Relaxed surfaces of ZnSe (P-3m1)

Miller indices refer to the conventional cell with roughly a = 12.0 Å, c = 6.6 Å. A slab's termination, or an adsorbate's site, needn't be the most stable one. Unless it was free, the lattice is the bulk crystal's, which may come from another functional.

A (10-10) slab (12 Se and 12 Zn atoms), relaxed in r2SCAN:
24
Lattice="6.5885 0 0 0 11.9843 0 0 0 21.9909" pbc="T T F"
Se 1.305 5.992 6.789
Zn 5.635 5.992 7.62
Se 4.652 3.858 8.06
Se 4.652 8.126 8.06
Zn 2.377 4.46 8.273
Zn 2.377 7.525 8.273
Se 1.929 0 10.161
Se 1.282 4.024 10.389
Zn 5.336 4.174 10.374
Zn 5.336 7.811 10.374
Se 1.282 7.96 10.389
Zn 4.172 0 10.821
Zn 2.416 5.992 11.17
Zn 1.252 1.819 11.617
Se 5.307 1.968 11.602
Se 5.307 10.016 11.602
Zn 1.252 10.166 11.617
Se 4.66 5.992 11.83
Zn 4.211 1.533 13.718
Zn 4.211 10.452 13.718
Se 1.936 2.134 13.931
Se 1.936 9.85 13.931
Zn 0.953 0 14.371
Se 5.283 0 15.202

A (0001) slab (24 Se and 24 Zn atoms), relaxed in r2SCAN:
48
Lattice="11.9843 0 0 -5.9922 10.3787 0 0 0 24.7" pbc="T T F"
Se -1.983 5.775 6.908
Se 1.983 5.775 6.908
Se 0 9.208 6.908
Zn 5.992 1.124 7.593
Zn 3.97 4.627 7.593
Zn 8.015 4.627 7.593
Se 3.828 2.21 7.729
Se 8.156 2.21 7.729
Se 5.992 5.958 7.729
Zn 0 5.073 8.092
Zn -1.599 7.842 8.092
Zn 1.599 7.842 8.092
Zn 4.334 2.502 10.004
Zn 7.651 2.502 10.004
Zn 5.992 5.375 10.004
Se 0 4.418 10.374
Se -2.166 8.17 10.374
Se 2.166 8.17 10.374
Se 5.992 1.157 11.088
Se 3.998 4.611 11.088
Se 7.986 4.611 11.088
Zn -1.779 5.892 11.061
Zn 1.779 5.892 11.061
Zn 0 8.974 11.061
Zn 5.992 1.405 13.639
Zn 4.213 4.487 13.639
Zn 7.771 4.487 13.639
Se -1.994 5.768 13.612
Se 1.994 5.768 13.612
Se 0 9.221 13.612
Se 3.826 2.209 14.326
Se 8.159 2.209 14.326
Se 5.992 5.961 14.326
Zn 0 5.004 14.696
Zn -1.658 7.877 14.696
Zn 1.658 7.877 14.696
Zn 4.393 2.537 16.608
Zn 7.591 2.537 16.608
Zn 5.992 5.306 16.608
Se 0 4.42 16.971
Se -2.164 8.169 16.971
Se 2.164 8.169 16.971
Zn -2.023 5.751 17.107
Zn 2.023 5.751 17.107
Zn 0 9.255 17.107
Se 5.992 1.17 17.792
Se 4.01 4.604 17.792
Se 7.975 4.604 17.792

A (11-20) slab (24 Se and 24 Zn atoms), relaxed in r2SCAN:
48
Lattice="6.5885 0 0 0 20.7574 0 0 0 24.2716" pbc="T T F"
Se 5.276 5.707 6.994
Se 1.931 8.18 7.044
Se 4.658 12.578 7.044
Se 1.312 15.05 6.994
Zn 4.205 7.771 7.535
Zn 2.384 12.986 7.535
Zn 0.948 6.108 7.717
Zn 5.64 14.649 7.717
Zn 4.202 5.101 9.037
Zn 2.386 15.656 9.037
Se 1.927 4.477 9.163
Zn 1.254 9.053 9.21
Se 5.305 9.182 9.167
Se 1.283 11.575 9.167
Zn 5.334 11.705 9.21
Se 4.661 16.28 9.163
Zn 4.168 7.859 10.817
Zn 2.421 12.898 10.817
Zn 1.249 5.906 11.013
Zn 5.339 14.851 11.013
Se 5.303 5.762 11.091
Se 1.286 14.995 11.091
Se 1.926 8.206 11.381
Se 4.662 12.552 11.381
Se 4.662 2.173 12.89
Se 1.926 18.584 12.89
Se 1.286 4.617 13.18
Se 5.303 16.141 13.18
Zn 5.339 4.472 13.259
Zn 1.249 16.285 13.259
Zn 2.421 2.52 13.455
Zn 4.168 18.238 13.455
Se 1.283 1.196 15.104
Zn 5.334 1.326 15.061
Se 4.661 5.902 15.109
Se 1.927 14.856 15.109
Zn 1.254 19.432 15.061
Se 5.305 19.561 15.104
Zn 2.386 5.278 15.234
Zn 4.202 15.48 15.234
Zn 5.64 4.27 16.554
Zn 0.948 16.487 16.554
Zn 2.384 2.608 16.737
Zn 4.205 18.15 16.737
Se 4.658 2.199 17.228
Se 1.931 18.559 17.228
Se 1.312 4.672 17.277
Se 5.276 16.086 17.277

A (21-30) slab (36 Se and 36 Zn atoms), relaxed in r2SCAN with the first 30 atoms held:
72
Lattice="6.5885 0 0 0 31.7075 0 0 0 27.4316" pbc="T T F"
Se 4.689 2.889 11.168
Se 4.689 24.093 11.507
Zn 2.433 3.294 11.636
Zn 4.155 19.354 11.873
Se 1.9 30.263 12.002
Se 1.9 19.759 12.341
Zn 1.209 17.44 12.405
Se 4.689 6.99 12.589
Se 5.283 17.367 12.616
Se 5.283 27.94 12.634
Zn 4.155 30.06 12.587
Zn 2.433 6.383 12.705
Zn 1.209 28.086 12.803
Se 1.306 2.275 13.496
Zn 5.38 2.494 13.454
Se 5.283 31.697 13.936
Zn 1.209 31.478 13.978
Zn 5.38 5.887 14.629
Zn 4.155 27.59 14.726
Zn 2.433 3.912 14.845
Se 1.306 6.033 14.797
Se 1.306 16.605 14.816
Se 1.9 26.982 14.843
Zn 5.38 16.532 15.026
Se 4.689 14.214 15.091
Se 4.689 3.71 15.429
Zn 2.433 14.618 15.558
Zn 4.155 30.678 15.796
Se 1.9 9.879 15.925
Se 1.9 31.083 16.263
Se 1.334 25.728 6.797
Se 4.674 23.297 7.258
Zn 5.652 25.457 7.548
Zn 2.402 23.787 7.686
Se 1.923 18.928 8.102
Se 5.263 16.498 8.587
Zn 4.194 18.631 8.682
Zn 2.404 26.697 8.7
Se 4.68 27.339 8.653
Zn 0.948 17.028 9.171
Se 1.301 22.687 9.546
Zn 5.356 22.833 9.546
Se 5.291 20.345 9.999
Zn 1.236 20.21 10.053
Zn 4.2 16.313 10.72
Zn 5.379 26.282 10.728
Se 1.369 5.305 10.827
Se 1.314 26.434 10.848
Se 1.923 15.687 10.893
Zn 2.434 24.308 10.915
Zn 5.658 5.072 11.495
Zn 0.93 28.9 15.937
Zn 4.154 9.665 16.517
Se 4.665 18.286 16.539
Se 5.274 7.539 16.583
Se 5.22 28.668 16.605
Zn 1.209 7.69 16.704
Zn 2.388 17.659 16.711
Se 1.298 13.627 17.433
Zn 5.352 13.762 17.379
Zn 1.232 11.14 17.886
Se 5.287 11.285 17.886
Zn 5.641 16.944 18.26
Zn 4.185 7.276 18.731
Zn 2.394 15.342 18.749
Se 1.908 6.633 18.779
Se 1.326 17.475 18.845
Se 4.666 15.044 19.33
Zn 4.187 10.185 19.745
Zn 0.936 8.515 19.883
Se 1.914 10.675 20.173
Se 5.255 8.244 20.635

A (21-30) slab (60 Se and 60 Zn atoms), relaxed in r2SCAN with the first 30 atoms held:
120
Lattice="6.5885 0 0 0 31.7075 0 0 0 35.2771" pbc="T T F"
Se 4.689 14.214 15.091
Se 4.689 3.71 15.429
Zn 2.433 14.618 15.558
Zn 4.155 30.678 15.796
Se 1.9 9.879 15.925
Zn 1.209 28.764 16.328
Se 1.9 31.083 16.263
Zn 4.155 9.677 16.509
Se 4.689 18.314 16.511
Se 5.283 28.691 16.539
Se 5.283 7.556 16.557
Zn 2.433 17.707 16.628
Zn 1.209 7.702 16.725
Se 1.306 13.599 17.419
Zn 5.38 13.818 17.377
Zn 1.209 11.095 17.901
Se 5.283 11.314 17.859
Zn 4.155 7.206 18.649
Zn 5.38 17.211 18.552
Se 1.306 17.357 18.72
Se 1.306 27.929 18.738
Se 1.9 6.599 18.766
Zn 2.433 15.236 18.768
Zn 5.38 27.856 18.949
Se 4.689 25.538 19.014
Se 4.689 15.034 19.352
Zn 2.433 25.943 19.481
Zn 4.155 10.295 19.719
Se 1.9 21.203 19.848
Se 1.9 10.699 20.186
Se 1.309 25.713 6.818
Se 4.653 23.281 7.313
Zn 5.634 25.442 7.586
Zn 2.382 23.783 7.723
Se 1.931 18.964 8.141
Se 5.275 16.521 8.583
Zn 4.202 18.649 8.708
Zn 2.379 26.683 8.719
Se 4.656 27.317 8.699
Zn 0.951 17.057 9.195
Se 1.281 22.699 9.589
Zn 5.331 22.83 9.605
Se 5.302 20.348 10.04
Zn 1.251 20.233 10.102
Se 1.335 5.342 10.721
Zn 4.205 16.324 10.709
Zn 5.35 26.258 10.776
Se 1.928 15.728 10.923
Se 1.289 26.424 10.866
Zn 2.417 24.308 10.964
Se 4.676 2.916 11.183
Zn 5.651 5.079 11.468
Zn 2.402 3.403 11.614
Se 4.662 24.075 11.576
Zn 4.167 19.363 11.912
Se 1.901 30.27 11.995
Se 1.921 19.806 12.394
Zn 1.232 17.482 12.456
Zn 2.402 6.312 12.624
Se 4.677 6.957 12.58
Se 5.294 17.362 12.607
Zn 4.152 30.066 12.585
Se 5.287 27.95 12.652
Zn 1.222 28.087 12.792
Se 1.312 2.289 13.469
Zn 5.375 2.468 13.467
Se 5.292 31.691 13.938
Zn 1.226 31.495 13.972
Zn 5.381 5.894 14.65
Zn 4.148 27.589 14.734
Zn 2.434 3.92 14.833
Se 1.314 6.046 14.772
Se 1.299 16.605 14.827
Se 1.895 26.981 14.84
Zn 5.365 16.535 15.014
Zn 1.224 8.378 20.263
Se 5.29 8.308 20.45
Zn 4.155 20.993 20.444
Se 4.693 29.64 20.438
Se 5.274 18.867 20.505
Zn 2.44 29.032 20.543
Zn 1.207 19.019 20.628
Se 1.296 24.93 21.339
Zn 5.362 25.125 21.305
Zn 1.214 22.445 21.81
Se 5.276 22.624 21.808
Zn 5.366 28.533 22.485
Se 1.301 28.671 22.625
Se 1.294 7.552 22.67
Se 1.912 17.956 22.697
Zn 4.187 18.601 22.653
Zn 2.437 26.555 22.692
Zn 5.357 7.431 22.821
Se 4.667 5.107 22.883
Se 4.688 26.351 23.282
Zn 2.422 5.551 23.365
Se 1.926 0.838 23.701
Zn 4.186 21.51 23.663
Zn 0.937 19.834 23.809
Se 1.912 21.997 24.094
Zn 4.172 0.605 24.313
Se 4.66 9.185 24.354
Se 5.299 30.197 24.412
Zn 1.238 30.362 24.501
Zn 2.383 8.589 24.569
Se 5.254 19.571 24.556
Se 1.286 4.565 25.238
Zn 5.337 4.681 25.175
Zn 1.257 2.083 25.672
Se 5.308 2.214 25.688
Zn 5.637 7.856 26.083
Zn 2.387 6.264 26.569
Se 1.932 29.304 26.578
Zn 4.209 29.938 26.558
Se 1.314 8.392 26.694
Se 4.658 5.949 27.136
Zn 4.207 1.13 27.554
Zn 0.955 31.178 27.691
Se 1.935 1.632 27.964
Se 5.279 30.907 28.46
